Relaxed structures from a DFT study of an adlayer of atomic Cl on Mo(321)

They can include metastable forms and reference structures, such as a clean host or a free molecule. Learned potentials proposed many of the starting structures, and made any amorphous part.

A slab (Cl8Mo66), relaxed in rev-vdW-DF2 with the first 30 atoms held:
74
Lattice="9.9571 0 0 -1.9914 11.1768 0 0 0 25" pbc="T T F"
Mo 0 0 6
Mo 7.966 1.863 6
Mo 5.974 3.726 6
Mo 3.983 5.588 6
Mo 1.991 7.451 6
Mo 0 9.314 6
Mo 2.987 0.532 6.841
Mo 0.996 2.395 6.841
Mo 8.961 4.258 6.841
Mo 6.97 6.121 6.841
Mo 4.978 7.983 6.841
Mo 2.987 9.846 6.841
Mo 5.974 1.065 7.683
Mo 3.983 2.927 7.683
Mo 1.991 4.79 7.683
Mo 0 6.653 7.683
Mo 7.966 8.516 7.683
Mo 5.974 10.379 7.683
Mo 8.961 1.597 8.525
Mo 6.97 3.46 8.525
Mo 4.978 5.322 8.525
Mo 2.987 7.185 8.525
Mo 0.996 9.048 8.525
Mo -0.996 10.911 8.525
Mo 3.983 0.266 9.366
Mo 1.991 2.129 9.366
Mo 0 3.992 9.366
Mo 7.966 5.854 9.366
Mo 5.974 7.717 9.366
Mo 3.983 9.58 9.366
Mo 6.992 0.8 10.21
Mo 4.996 2.674 10.213
Mo 3.011 4.534 10.204
Mo 1.006 6.395 10.232
Mo -0.971 8.25 10.207
Mo 6.984 10.127 10.233
Mo 0.032 1.314 11.074
Mo 8.013 3.167 11.062
Mo 6.014 5.045 11.072
Mo 4.031 6.897 11.063
Mo 2.028 8.759 11.079
Mo 0.038 10.613 11.066
Mo 3.005 1.867 11.796
Mo 1.013 3.714 11.905
Mo -0.979 5.606 11.871
Mo 6.985 7.453 11.896
Mo 4.994 9.337 11.872
Mo 2.997 11.17 11.899
Mo 5.966 2.321 12.705
Mo 1.998 6.039 12.717
Mo 7.981 9.765 12.707
Mo 7.938 0.467 12.827
Mo 3.99 4.193 12.781
Mo -0.012 7.895 12.831
Mo 1.004 1.034 13.489
Mo 8.943 3.081 13.505
Mo 6.984 4.755 13.469
Mo 4.98 6.802 13.511
Mo 2.993 8.488 13.471
Mo 0.988 10.531 13.494
Mo 2.049 3.334 14.249
Mo 3.947 1.602 14.309
Mo 7.985 7.165 14.346
Mo -0.046 5.263 14.406
Mo 5.885 9.01 14.357
Mo 3.961 10.889 14.371
Cl 9.036 1.24 15.135
Cl 5.07 4.954 15.126
Cl 1.084 8.684 15.117
Cl 7.719 8.977 15.996
Cl 1.543 4.535 16.237
Cl 5.233 1.292 16.273
Cl 8.623 5.928 16.38
Cl 4.572 9.539 16.358

A slab (Cl10Mo66), relaxed in rev-vdW-DF2 with the first 30 atoms held:
76
Lattice="9.9571 0 0 -1.9914 11.1768 0 0 0 25" pbc="T T F"
Mo 0 0 6
Mo 7.966 1.863 6
Mo 5.974 3.726 6
Mo 3.983 5.588 6
Mo 1.991 7.451 6
Mo 0 9.314 6
Mo 2.987 0.532 6.841
Mo 0.996 2.395 6.841
Mo 8.961 4.258 6.841
Mo 6.97 6.121 6.841
Mo 4.978 7.983 6.841
Mo 2.987 9.846 6.841
Mo 5.974 1.065 7.683
Mo 3.983 2.927 7.683
Mo 1.991 4.79 7.683
Mo 0 6.653 7.683
Mo 7.966 8.516 7.683
Mo 5.974 10.379 7.683
Mo 8.961 1.597 8.525
Mo 6.97 3.46 8.525
Mo 4.978 5.322 8.525
Mo 2.987 7.185 8.525
Mo 0.996 9.048 8.525
Mo -0.996 10.911 8.525
Mo 3.983 0.266 9.366
Mo 1.991 2.129 9.366
Mo 0 3.992 9.366
Mo 7.966 5.854 9.366
Mo 5.974 7.717 9.366
Mo 3.983 9.58 9.366
Mo 6.99 0.796 10.192
Mo 5 2.678 10.21
Mo 3.002 4.548 10.227
Mo 1.015 6.391 10.226
Mo -0.977 8.263 10.222
Mo 6.985 10.132 10.221
Mo 8.02 3.167 11.048
Mo 0.027 1.306 11.066
Mo 6.018 5.055 11.061
Mo 4.022 6.889 11.105
Mo 2.032 8.752 11.09
Mo 0.023 10.624 11.054
Mo 2.999 1.879 11.808
Mo 7.001 7.459 11.849
Mo 4.996 0.011 11.86
Mo 1.013 3.718 11.941
Mo -0.94 5.617 11.858
Mo 4.999 9.304 11.886
Mo 6.002 2.321 12.675
Mo 7.943 0.463 12.794
Mo 4.002 4.112 12.793
Mo 2.007 6.001 12.827
Mo 0.03 7.89 12.798
Mo 8.007 9.758 12.784
Mo 7.013 4.738 13.431
Mo 1.006 10.535 13.422
Mo 1.009 1.069 13.533
Mo 8.931 3.085 13.495
Mo 2.966 8.592 13.53
Mo 5.021 6.698 13.591
Mo 3.946 1.546 14.297
Mo 1.986 3.36 14.338
Mo 7.974 7.157 14.278
Mo 5.835 8.97 14.285
Mo 3.967 10.9 14.372
Mo -0.122 5.26 14.476
Cl 8.843 1.262 15.083
Cl 5.284 4.723 15.145
Cl 3.059 6.729 15.073
Cl 0.982 8.851 15.135
Cl 7.94 9.393 15.435
Cl 2.091 1.405 16.003
Cl 5.461 1.355 16.188
Cl 1.267 4.497 16.357
Cl 8.551 6.156 16.412
Cl 4.761 9.604 16.374

A slab (Cl10Mo66), relaxed in rev-vdW-DF2 with the first 30 atoms held:
76
Lattice="9.9571 0 0 -1.9914 11.1768 0 0 0 25" pbc="T T F"
Mo 0 0 6
Mo 7.966 1.863 6
Mo 5.974 3.726 6
Mo 3.983 5.588 6
Mo 1.991 7.451 6
Mo 0 9.314 6
Mo 2.987 0.532 6.841
Mo 0.996 2.395 6.841
Mo 8.961 4.258 6.841
Mo 6.97 6.121 6.841
Mo 4.978 7.983 6.841
Mo 2.987 9.846 6.841
Mo 5.974 1.065 7.683
Mo 3.983 2.927 7.683
Mo 1.991 4.79 7.683
Mo 0 6.653 7.683
Mo 7.966 8.516 7.683
Mo 5.974 10.379 7.683
Mo 8.961 1.597 8.525
Mo 6.97 3.46 8.525
Mo 4.978 5.322 8.525
Mo 2.987 7.185 8.525
Mo 0.996 9.048 8.525
Mo -0.996 10.911 8.525
Mo 3.983 0.266 9.366
Mo 1.991 2.129 9.366
Mo 0 3.992 9.366
Mo 7.966 5.854 9.366
Mo 5.974 7.717 9.366
Mo 3.983 9.58 9.366
Mo 6.989 0.811 10.222
Mo 4.994 2.681 10.222
Mo 3.007 4.521 10.192
Mo 1.018 6.403 10.21
Mo -0.98 8.273 10.227
Mo 6.99 10.116 10.226
Mo 4.037 6.893 11.048
Mo 0.04 1.3 11.09
Mo 7.988 3.172 11.054
Mo 6.001 5.032 11.065
Mo 2.035 8.78 11.061
Mo 0.04 10.614 11.105
Mo 5.011 0.008 11.849
Mo -0.984 5.603 11.807
Mo 3.007 1.852 11.886
Mo 1.013 3.735 11.861
Mo 6.987 7.442 11.941
Mo 5.035 9.342 11.858
Mo 2.019 6.046 12.676
Mo 7.995 0.437 12.798
Mo 6.015 2.305 12.784
Mo 3.96 4.187 12.794
Mo 0.02 7.836 12.794
Mo 7.981 9.726 12.827
Mo 8.972 3.083 13.421
Mo 3.03 8.464 13.431
Mo 0.976 1.14 13.53
Mo 6.983 4.793 13.534
Mo 4.948 6.81 13.496
Mo 1.041 10.422 13.592
Mo 3.843 1.517 14.285
Mo -0.034 5.273 14.296
Mo 7.961 7.085 14.336
Mo 3.993 10.881 14.278
Mo 1.975 3.448 14.373
Mo 5.855 8.985 14.475
Cl 8.948 1.398 15.135
Cl 4.856 4.987 15.082
Cl -0.923 10.452 15.072
Cl 1.309 8.451 15.152
Cl 5.949 1.94 15.437
Cl 8.055 5.118 15.993
Cl 1.47 5.073 16.193
Cl 2.768 2.148 16.373
Cl 7.242 8.216 16.357
Cl 4.577 9.886 16.413

A slab (Cl10Mo66), relaxed in rev-vdW-DF2 with the first 30 atoms held:
76
Lattice="9.9571 0 0 -1.9914 11.1768 0 0 0 25" pbc="T T F"
Mo 0 0 6
Mo 7.966 1.863 6
Mo 5.974 3.726 6
Mo 3.983 5.588 6
Mo 1.991 7.451 6
Mo 0 9.314 6
Mo 2.987 0.532 6.841
Mo 0.996 2.395 6.841
Mo 8.961 4.258 6.841
Mo 6.97 6.121 6.841
Mo 4.978 7.983 6.841
Mo 2.987 9.846 6.841
Mo 5.974 1.065 7.683
Mo 3.983 2.927 7.683
Mo 1.991 4.79 7.683
Mo 0 6.653 7.683
Mo 7.966 8.516 7.683
Mo 5.974 10.379 7.683
Mo 8.961 1.597 8.525
Mo 6.97 3.46 8.525
Mo 4.978 5.322 8.525
Mo 2.987 7.185 8.525
Mo 0.996 9.048 8.525
Mo -0.996 10.911 8.525
Mo 3.983 0.266 9.366
Mo 1.991 2.129 9.366
Mo 0 3.992 9.366
Mo 7.966 5.854 9.366
Mo 5.974 7.717 9.366
Mo 3.983 9.58 9.366
Mo 7.006 0.797 10.213
Mo 4.998 2.668 10.225
Mo 3.003 4.513 10.183
Mo 1 6.395 10.203
Mo -0.982 8.27 10.21
Mo 6.99 10.121 10.236
Mo 6.007 5.046 11.02
Mo 4.026 6.89 11.024
Mo 2.016 8.763 11.026
Mo 0.036 1.319 11.126
Mo 8.019 3.176 11.101
Mo 0.031 10.633 11.078
Mo 3 1.865 11.884
Mo 1.024 3.72 11.899
Mo -0.97 5.609 11.866
Mo 7.008 7.435 11.921
Mo 4.987 9.313 11.857
Mo 3.038 11.171 11.861
Mo 5.999 2.316 12.701
Mo 2.086 6.067 12.676
Mo 7.959 0.446 12.835
Mo 4 4.149 12.794
Mo 0.049 7.889 12.798
Mo 7.99 9.72 12.816
Mo 4.965 6.723 13.442
Mo 1.023 10.416 13.433
Mo 6.867 4.762 13.494
Mo 3.006 8.522 13.451
Mo 0.992 1.147 13.561
Mo 8.991 3.106 13.56
Mo 4.013 1.502 14.348
Mo 0.303 5.368 14.275
Mo 7.83 7.132 14.342
Mo 3.937 10.875 14.277
Mo 2.034 3.448 14.41
Mo 5.881 8.85 14.411
Cl 8.867 1.255 15.115
Cl 4.858 4.944 15.127
Cl -0.798 10.432 15.108
Cl 0.091 7.577 15.367
Cl 8.139 4.518 15.652
Cl 3.723 8.96 15.888
Cl 5.73 1.221 16.157
Cl 2.701 2.018 16.34
Cl 1.501 4.863 16.353
Cl 6.929 8.048 16.46

A slab (Cl12Mo66), relaxed in rev-vdW-DF2 with the first 30 atoms held:
78
Lattice="9.9571 0 0 -1.9914 11.1768 0 0 0 25" pbc="T T F"
Mo 0 0 6
Mo 7.966 1.863 6
Mo 5.974 3.726 6
Mo 3.983 5.588 6
Mo 1.991 7.451 6
Mo 0 9.314 6
Mo 2.987 0.532 6.841
Mo 0.996 2.395 6.841
Mo 8.961 4.258 6.841
Mo 6.97 6.121 6.841
Mo 4.978 7.983 6.841
Mo 2.987 9.846 6.841
Mo 5.974 1.065 7.683
Mo 3.983 2.927 7.683
Mo 1.991 4.79 7.683
Mo 0 6.653 7.683
Mo 7.966 8.516 7.683
Mo 5.974 10.379 7.683
Mo 8.961 1.597 8.525
Mo 6.97 3.46 8.525
Mo 4.978 5.322 8.525
Mo 2.987 7.185 8.525
Mo 0.996 9.048 8.525
Mo -0.996 10.911 8.525
Mo 3.983 0.266 9.366
Mo 1.991 2.129 9.366
Mo 0 3.992 9.366
Mo 7.966 5.854 9.366
Mo 5.974 7.717 9.366
Mo 3.983 9.58 9.366
Mo 6.985 0.806 10.211
Mo 5.005 2.67 10.213
Mo 3.002 4.544 10.215
Mo 1.01 6.395 10.211
Mo -0.97 8.259 10.213
Mo 6.985 10.133 10.215
Mo 0.016 1.316 11.032
Mo 3.999 6.905 11.031
Mo 8.003 3.181 11.103
Mo 6.015 5.04 11.076
Mo 2.028 8.769 11.102
Mo 0.04 10.628 11.076
Mo 3.03 1.884 11.814
Mo 7.012 7.473 11.814
Mo 5.006 0.003 11.897
Mo 1.013 3.708 11.886
Mo -0.968 5.59 11.897
Mo 4.996 9.296 11.886
Mo 7.973 0.375 12.816
Mo 6.05 2.318 12.782
Mo 4.028 4.131 12.763
Mo 2 5.963 12.816
Mo 0.077 7.905 12.782
Mo 8.011 9.719 12.764
Mo 0.931 1.072 13.448
Mo 4.911 6.66 13.447
Mo 6.997 4.964 13.515
Mo 1.022 10.551 13.516
Mo 8.95 2.995 13.552
Mo 2.975 8.583 13.552
Mo 4.151 1.554 14.291
Mo 1.874 3.34 14.257
Mo 8.139 7.14 14.291
Mo 5.855 8.927 14.257
Mo 0.018 5.241 14.457
Mo 4.001 10.828 14.457
Cl 9 1.05 15.072
Cl 6.976 3.165 15.078
Cl 3.024 6.638 15.073
Cl 1.001 8.752 15.078
Cl 3.966 3.769 15.448
Cl 7.95 9.358 15.443
Cl 2.144 0.642 15.645
Cl 6.126 6.237 15.642
Cl 5.228 0.898 16.415
Cl 0.837 3.856 16.395
Cl -0.747 6.486 16.418
Cl 4.82 9.445 16.396

A slab (Cl12Mo66), relaxed in rev-vdW-DF2 with the first 30 atoms held:
78
Lattice="9.9571 0 0 -1.9914 11.1768 0 0 0 25" pbc="T T F"
Mo 0 0 6
Mo 7.966 1.863 6
Mo 5.974 3.726 6
Mo 3.983 5.588 6
Mo 1.991 7.451 6
Mo 0 9.314 6
Mo 2.987 0.532 6.841
Mo 0.996 2.395 6.841
Mo 8.961 4.258 6.841
Mo 6.97 6.121 6.841
Mo 4.978 7.983 6.841
Mo 2.987 9.846 6.841
Mo 5.974 1.065 7.683
Mo 3.983 2.927 7.683
Mo 1.991 4.79 7.683
Mo 0 6.653 7.683
Mo 7.966 8.516 7.683
Mo 5.974 10.379 7.683
Mo 8.961 1.597 8.525
Mo 6.97 3.46 8.525
Mo 4.978 5.322 8.525
Mo 2.987 7.185 8.525
Mo 0.996 9.048 8.525
Mo -0.996 10.911 8.525
Mo 3.983 0.266 9.366
Mo 1.991 2.129 9.366
Mo 0 3.992 9.366
Mo 7.966 5.854 9.366
Mo 5.974 7.717 9.366
Mo 3.983 9.58 9.366
Mo 6.99 0.793 10.195
Mo 4.996 2.678 10.212
Mo 2.994 4.544 10.214
Mo 1.016 6.381 10.195
Mo -0.978 8.266 10.212
Mo 6.977 10.133 10.214
Mo 6.003 5.056 11.038
Mo 0.028 10.644 11.038
Mo 0.023 1.312 11.069
Mo 8.018 3.17 11.079
Mo 4.005 6.9 11.069
Mo 2.044 8.758 11.078
Mo 3.005 1.871 11.821
Mo 6.988 7.46 11.821
Mo 5 0.011 11.871
Mo 1.013 3.705 11.943
Mo -0.975 5.6 11.871
Mo 4.995 9.293 11.943
Mo 6.023 2.341 12.676
Mo 0.049 7.929 12.676
Mo 7.944 0.445 12.831
Mo 4.034 4.144 12.78
Mo 1.97 6.034 12.831
Mo 8.017 9.732 12.781
Mo 7.019 4.848 13.45
Mo 1.044 10.436 13.45
Mo 1.055 1.046 13.529
Mo 5.038 6.634 13.529
Mo 8.951 3.024 13.558
Mo 2.977 8.612 13.557
Mo 4.069 1.612 14.282
Mo 8.052 7.2 14.282
Mo 1.911 3.364 14.353
Mo 0.002 5.321 14.436
Mo 5.894 8.952 14.353
Mo 3.984 10.908 14.437
Cl 8.951 1.105 15.029
Cl 2.977 6.694 15.029
Cl 4.133 3.913 15.316
Cl 8.116 9.501 15.316
Cl 7.617 3.83 15.602
Cl 1.644 9.42 15.602
Cl 2.057 1.315 15.902
Cl 6.04 6.903 15.902
Cl 5.391 1.22 16.285
Cl -0.582 6.809 16.284
Cl 1.067 4.304 16.416
Cl 5.05 9.892 16.416

A slab (Cl12Mo66), relaxed in rev-vdW-DF2 with the first 30 atoms held:
78
Lattice="9.9571 0 0 -1.9914 11.1768 0 0 0 25" pbc="T T F"
Mo 0 0 6
Mo 7.966 1.863 6
Mo 5.974 3.726 6
Mo 3.983 5.588 6
Mo 1.991 7.451 6
Mo 0 9.314 6
Mo 2.987 0.532 6.841
Mo 0.996 2.395 6.841
Mo 8.961 4.258 6.841
Mo 6.97 6.121 6.841
Mo 4.978 7.983 6.841
Mo 2.987 9.846 6.841
Mo 5.974 1.065 7.683
Mo 3.983 2.927 7.683
Mo 1.991 4.79 7.683
Mo 0 6.653 7.683
Mo 7.966 8.516 7.683
Mo 5.974 10.379 7.683
Mo 8.961 1.597 8.525
Mo 6.97 3.46 8.525
Mo 4.978 5.322 8.525
Mo 2.987 7.185 8.525
Mo 0.996 9.048 8.525
Mo -0.996 10.911 8.525
Mo 3.983 0.266 9.366
Mo 1.991 2.129 9.366
Mo 0 3.992 9.366
Mo 7.966 5.854 9.366
Mo 5.974 7.717 9.366
Mo 3.983 9.58 9.366
Mo 6.984 0.808 10.216
Mo 5.003 2.676 10.23
Mo 3.001 4.535 10.222
Mo 1.02 6.381 10.187
Mo -0.98 8.262 10.196
Mo 6.978 10.14 10.205
Mo 4.001 6.902 11.036
Mo 0.031 10.639 11.03
Mo 0.019 1.314 11.058
Mo 8.007 3.178 11.114
Mo 6.014 5.045 11.091
Mo 2.043 8.762 11.066
Mo 3.024 1.865 11.828
Mo 7.001 7.479 11.806
Mo 5.002 0.015 11.889
Mo 1.026 3.705 11.925
Mo -0.962 5.587 11.883
Mo 4.988 9.297 11.911
Mo 0.074 7.923 12.663
Mo 7.959 0.396 12.826
Mo 6.038 2.318 12.793
Mo 4.017 4.118 12.804
Mo 1.987 6.006 12.818
Mo 8.02 9.739 12.76
Mo 1.033 1.018 13.482
Mo 7.025 4.992 13.513
Mo 4.891 6.675 13.461
Mo 1.032 10.434 13.457
Mo 8.964 3.013 13.558
Mo 2.951 8.592 13.56
Mo 8.215 7.216 14.239
Mo 4.029 1.521 14.325
Mo 1.874 3.313 14.338
Mo 5.875 8.932 14.278
Mo 0.046 5.324 14.456
Mo 3.98 10.833 14.453
Cl 8.992 1.062 15.03
Cl 7.001 3.203 15.091
Cl 2.962 6.669 15.074
Cl 8.046 9.44 15.337
Cl 4.035 3.836 15.381
Cl 6.159 6.364 15.627
Cl 1.441 9.275 15.555
Cl 2.014 1.242 15.883
Cl 5.217 0.956 16.387
Cl 0.944 4.169 16.427
Cl -0.659 6.698 16.361
Cl 4.952 9.591 16.41

A slab (Cl14Mo66), relaxed in rev-vdW-DF2 with the first 30 atoms held:
80
Lattice="9.9571 0 0 -1.9914 11.1768 0 0 0 25" pbc="T T F"
Mo 0 0 6
Mo 7.966 1.863 6
Mo 5.974 3.726 6
Mo 3.983 5.588 6
Mo 1.991 7.451 6
Mo 0 9.314 6
Mo 2.987 0.532 6.841
Mo 0.996 2.395 6.841
Mo 8.961 4.258 6.841
Mo 6.97 6.121 6.841
Mo 4.978 7.983 6.841
Mo 2.987 9.846 6.841
Mo 5.974 1.065 7.683
Mo 3.983 2.927 7.683
Mo 1.991 4.79 7.683
Mo 0 6.653 7.683
Mo 7.966 8.516 7.683
Mo 5.974 10.379 7.683
Mo 8.961 1.597 8.525
Mo 6.97 3.46 8.525
Mo 4.978 5.322 8.525
Mo 2.987 7.185 8.525
Mo 0.996 9.048 8.525
Mo -0.996 10.911 8.525
Mo 3.983 0.266 9.366
Mo 1.991 2.129 9.366
Mo 0 3.992 9.366
Mo 7.966 5.854 9.366
Mo 5.974 7.717 9.366
Mo 3.983 9.58 9.366
Mo 6.976 0.809 10.195
Mo 4.991 2.674 10.201
Mo 3.003 4.528 10.211
Mo 1.016 6.405 10.212
Mo -0.977 8.254 10.215
Mo 6.984 10.13 10.195
Mo 7.991 3.199 11.027
Mo 0.022 1.314 11.055
Mo 6.011 5.038 11.077
Mo 4.014 6.906 11.064
Mo 2.024 8.745 11.091
Mo 0.043 10.621 11.075
Mo 7.022 7.483 11.845
Mo 4.996 9.309 11.845
Mo 2.997 1.854 11.89
Mo 1.052 3.737 11.865
Mo -0.976 5.605 11.911
Mo 3.017 11.173 11.892
Mo 8.008 0.41 12.749
Mo 6.037 2.279 12.745
Mo 8.02 9.746 12.748
Mo 4.055 4.117 12.761
Mo 2.008 5.961 12.793
Mo 0.028 7.868 12.819
Mo 0.965 1.178 13.432
Mo 8.954 3.019 13.457
Mo 7.017 4.908 13.496
Mo 5.05 6.652 13.493
Mo 0.99 10.414 13.547
Mo 3.017 8.569 13.613
Mo 5.94 8.998 14.321
Mo 3.864 10.919 14.338
Mo 0.042 5.287 14.432
Mo 7.861 7.235 14.423
Mo 3.934 1.423 14.455
Mo 1.929 3.383 14.464
Cl 3.109 6.553 14.918
Cl 7.003 2.998 14.954
Cl -1.014 10.538 14.957
Cl 1.009 8.545 15.087
Cl 8.05 0.13 15.23
Cl 4.132 3.832 15.214
Cl -0.053 2.222 15.522
Cl 6.109 5.843 15.67
Cl 4.032 9.094 16.08
Cl 5.361 0.93 16.419
Cl -0.889 6.358 16.355
Cl 7.178 8.634 16.404
Cl 2.543 1.636 16.5
Cl 1.425 4.686 16.471

A slab (Cl14Mo66), relaxed in rev-vdW-DF2 with the first 30 atoms held:
80
Lattice="9.9571 0 0 -1.9914 11.1768 0 0 0 25" pbc="T T F"
Mo 0 0 6
Mo 7.966 1.863 6
Mo 5.974 3.726 6
Mo 3.983 5.588 6
Mo 1.991 7.451 6
Mo 0 9.314 6
Mo 2.987 0.532 6.841
Mo 0.996 2.395 6.841
Mo 8.961 4.258 6.841
Mo 6.97 6.121 6.841
Mo 4.978 7.983 6.841
Mo 2.987 9.846 6.841
Mo 5.974 1.065 7.683
Mo 3.983 2.927 7.683
Mo 1.991 4.79 7.683
Mo 0 6.653 7.683
Mo 7.966 8.516 7.683
Mo 5.974 10.379 7.683
Mo 8.961 1.597 8.525
Mo 6.97 3.46 8.525
Mo 4.978 5.322 8.525
Mo 2.987 7.185 8.525
Mo 0.996 9.048 8.525
Mo -0.996 10.911 8.525
Mo 3.983 0.266 9.366
Mo 1.991 2.129 9.366
Mo 0 3.992 9.366
Mo 7.966 5.854 9.366
Mo 5.974 7.717 9.366
Mo 3.983 9.58 9.366
Mo 6.976 0.811 10.198
Mo 4.994 2.671 10.205
Mo 3.011 4.527 10.211
Mo 1.014 6.409 10.204
Mo -0.981 8.252 10.211
Mo 6.981 10.133 10.191
Mo 7.994 3.196 11.043
Mo 0.024 1.315 11.061
Mo 6.011 5.032 11.078
Mo 4.012 6.904 11.065
Mo 2.022 8.748 11.084
Mo 0.042 10.621 11.071
Mo 7.01 7.48 11.842
Mo 4.991 9.307 11.845
Mo 5.006 0 11.91
Mo 3.012 1.846 11.897
Mo 1.054 3.745 11.851
Mo -0.981 5.602 11.907
Mo 8.012 0.409 12.749
Mo 8.011 9.734 12.736
Mo 6.042 2.28 12.757
Mo 4.068 4.108 12.776
Mo 2.017 5.981 12.764
Mo 0.024 7.864 12.807
Mo 0.996 1.175 13.44
Mo 8.976 3.02 13.509
Mo 7.014 4.902 13.498
Mo 5.04 6.639 13.495
Mo 0.988 10.402 13.549
Mo 3.022 8.562 13.633
Mo 1.897 3.435 14.312
Mo 5.926 8.999 14.313
Mo 0.003 5.303 14.427
Mo 7.849 7.224 14.424
Mo 3.86 10.937 14.354
Mo 3.884 1.374 14.544
Cl 3.1 6.531 14.913
Cl -1.039 10.494 14.914
Cl 7.025 2.998 14.959
Cl 1.002 8.53 15.084
Cl 8.065 0.122 15.215
Cl 4.07 3.757 15.263
Cl 0.049 2.158 15.541
Cl 6.08 5.82 15.664
Cl 3.999 9.099 16.066
Cl 5.457 0.99 16.433
Cl 1.395 4.643 16.403
Cl -0.908 6.352 16.367
Cl 7.15 8.62 16.399
Cl 2.593 1.239 16.638

A slab (Cl14Mo66), relaxed in rev-vdW-DF2 with the first 30 atoms held:
80
Lattice="9.9571 0 0 -1.9914 11.1768 0 0 0 25" pbc="T T F"
Mo 0 0 6
Mo 7.966 1.863 6
Mo 5.974 3.726 6
Mo 3.983 5.588 6
Mo 1.991 7.451 6
Mo 0 9.314 6
Mo 2.987 0.532 6.841
Mo 0.996 2.395 6.841
Mo 8.961 4.258 6.841
Mo 6.97 6.121 6.841
Mo 4.978 7.983 6.841
Mo 2.987 9.846 6.841
Mo 5.974 1.065 7.683
Mo 3.983 2.927 7.683
Mo 1.991 4.79 7.683
Mo 0 6.653 7.683
Mo 7.966 8.516 7.683
Mo 5.974 10.379 7.683
Mo 8.961 1.597 8.525
Mo 6.97 3.46 8.525
Mo 4.978 5.322 8.525
Mo 2.987 7.185 8.525
Mo 0.996 9.048 8.525
Mo -0.996 10.911 8.525
Mo 3.983 0.266 9.366
Mo 1.991 2.129 9.366
Mo 0 3.992 9.366
Mo 7.966 5.854 9.366
Mo 5.974 7.717 9.366
Mo 3.983 9.58 9.366
Mo 6.981 0.817 10.183
Mo 4.991 2.676 10.201
Mo 3.005 4.543 10.216
Mo 1.016 6.376 10.226
Mo -0.982 8.264 10.19
Mo 6.982 10.123 10.189
Mo 0.038 1.325 11.06
Mo 8.008 3.179 11.078
Mo 6.009 5.044 11.073
Mo 4.014 6.888 11.089
Mo 2.033 8.742 11.062
Mo 0.015 10.642 11.052
Mo 7.001 7.456 11.844
Mo 2.991 11.172 11.841
Mo 3.024 1.894 11.88
Mo -0.93 5.62 11.853
Mo 5.006 9.302 11.883
Mo 1.021 3.701 11.961
Mo 7.984 0.409 12.67
Mo 0.058 7.896 12.741
Mo 8.027 9.723 12.749
Mo 6.023 2.258 12.755
Mo 4.011 4.134 12.774
Mo 2.03 5.98 12.848
Mo 1.018 10.535 13.398
Mo 8.989 3.032 13.495
Mo 7.07 4.815 13.492
Mo 2.969 8.539 13.523
Mo 5.035 6.748 13.624
Mo 1.043 1.065 13.67
Mo 7.944 7.192 14.333
Mo 5.849 9.098 14.345
Mo 3.926 1.594 14.366
Mo -0.079 5.375 14.44
Mo 3.89 10.751 14.389
Mo 1.964 3.293 14.531
Cl 8.812 1.06 14.81
Cl 5.132 4.725 14.868
Cl 0.938 8.707 14.909
Cl 3.005 6.708 15.096
Cl 6.139 1.936 15.228
Cl 8.071 9.572 15.269
Cl 8.127 3.97 15.666
Cl 1.273 1.277 16.138
Cl 6.055 7.26 16.075
Cl 2.163 11.04 16.209
Cl 3.623 2.982 16.437
Cl 1.145 4.573 16.389
Cl -0.784 6.794 16.394
Cl 5.128 10.197 16.432

A slab (Cl15Mo66), relaxed in rev-vdW-DF2 with the first 30 atoms held:
81
Lattice="9.9571 0 0 -1.9914 11.1768 0 0 0 25" pbc="T T F"
Mo 0 0 6
Mo 7.966 1.863 6
Mo 5.974 3.726 6
Mo 3.983 5.588 6
Mo 1.991 7.451 6
Mo 0 9.314 6
Mo 2.987 0.532 6.841
Mo 0.996 2.395 6.841
Mo 8.961 4.258 6.841
Mo 6.97 6.121 6.841
Mo 4.978 7.983 6.841
Mo 2.987 9.846 6.841
Mo 5.974 1.065 7.683
Mo 3.983 2.927 7.683
Mo 1.991 4.79 7.683
Mo 0 6.653 7.683
Mo 7.966 8.516 7.683
Mo 5.974 10.379 7.683
Mo 8.961 1.597 8.525
Mo 6.97 3.46 8.525
Mo 4.978 5.322 8.525
Mo 2.987 7.185 8.525
Mo 0.996 9.048 8.525
Mo -0.996 10.911 8.525
Mo 3.983 0.266 9.366
Mo 1.991 2.129 9.366
Mo 0 3.992 9.366
Mo 7.966 5.854 9.366
Mo 5.974 7.717 9.366
Mo 3.983 9.58 9.366
Mo 6.984 0.799 10.209
Mo 4.993 2.675 10.194
Mo 3.001 4.525 10.209
Mo 1.01 6.4 10.194
Mo -0.982 8.25 10.209
Mo 6.984 10.126 10.194
Mo 7.994 3.183 11.036
Mo 4.011 6.909 11.036
Mo 0.028 10.635 11.036
Mo 0.03 1.307 11.073
Mo 6.004 5.033 11.073
Mo 2.021 8.759 11.073
Mo 5.028 0.019 11.881
Mo 3.004 1.847 11.902
Mo 1.045 3.744 11.881
Mo -0.979 5.573 11.902
Mo 7.019 7.47 11.881
Mo 4.995 9.299 11.902
Mo 8.031 0.395 12.775
Mo 6.036 2.281 12.75
Mo 4.048 4.12 12.775
Mo 2.053 6.007 12.751
Mo 0.065 7.846 12.775
Mo 8.027 9.732 12.75
Mo 1.014 1.158 13.474
Mo 8.971 2.947 13.503
Mo 6.988 4.884 13.474
Mo 4.988 6.673 13.503
Mo 3.005 8.61 13.474
Mo 1.005 10.399 13.503
Mo 1.885 3.466 14.391
Mo 7.859 7.191 14.391
Mo 3.876 10.917 14.391
Mo 3.96 1.491 14.457
Mo -0.022 5.216 14.457
Mo 5.952 8.942 14.457
Cl 7.017 2.991 14.924
Cl 3.034 6.717 14.924
Cl -0.949 10.443 14.924
Cl 8.078 0.108 15.234
Cl 4.096 3.834 15.234
Cl 0.113 7.559 15.234
Cl 0.028 2.151 15.567
Cl 6.003 5.877 15.567
Cl 2.02 9.602 15.567
Cl 5.494 1.037 16.424
Cl 1.511 4.763 16.424
Cl 7.485 8.488 16.424
Cl 2.631 1.442 16.542
Cl 8.605 5.168 16.542
Cl 4.622 8.893 16.542
